Relaxed crystal structures

BiScO3 (Pna21), relaxed in r2SCAN:
{"group": "Pna2_1", "cell": {"a": 5.829, "b": 5.573, "c": 8.306}, "sites": [["Bi", "4a", 0.0597, 0.0084, 0.283], ["Sc", "4a", -0.0042, 0.4974, 0.0005], ["O", "4a", 0.4637, 0.0948, 0.2406], ["O", "4a", 0.3219, 0.6768, 0.0059], ["O", "4a", 0.2942, 0.7004, 0.4338]]}

Bi2O2(TeO3) (Cm), relaxed in r2SCAN:
{"group": "Cm", "cell": {"a": 5.77, "b": 5.703, "c": 8.203, "beta": 103.91}, "sites": [["Te", "2a", 0.006, 0, 0.013], ["Bi", "2a", 0.6664, 0, 0.371], ["Bi", "2a", 0.304, 0, 0.68], ["O", "4b", 0.0837, 0.2331, 0.874], ["O", "2a", 0.2935, 0, 0.1834], ["O", "4b", 0.5177, 0.2436, 0.5149]]}

LiBiO2 (Pmn21), relaxed in HSEsol:
{"group": "Pmn2_1", "cell": {"a": 3.402, "b": 9.41, "c": 3.551}, "sites": [["Li", "2a", 0, 0.0041, 0], ["Bi", "2a", 0, 0.3062, 0.5236], ["O", "2a", 0, 0.0929, 0.4978], ["O", "2a", 0, 0.6906, 0.4105]]}

LiBiO2 (Iba2), relaxed in r2SCAN:
{"group": "Iba2", "cell": {"a": 18.735, "b": 5.248, "c": 4.875}, "sites": [["Li", "4a", 0, 0, 0.2491], ["Li", "4b", 0, 0.5, 0.25], ["Bi", "8c", 0.1546, 0.2413, -0.0073], ["O", "8c", 0.0457, 0.2526, 0.0007], ["O", "8c", 0.161, 0.8446, 0.0588]]}

BiAsO3 (Cc), relaxed in HSEsol:
{"group": "Cc", "cell": {"a": 9.149, "b": 4.518, "c": 8.565, "beta": 106.3}, "sites": [["Bi", "4a", 0.983, 0.2881, 0.025], ["As", "4a", 0.2044, 0.255, 0.7561], ["O", "4a", 0.1844, 0.6349, 0.7096], ["O", "4a", 0.3727, 0.1835, 0.7075], ["O", "4a", 0.0554, 0.1672, 0.5806]]}
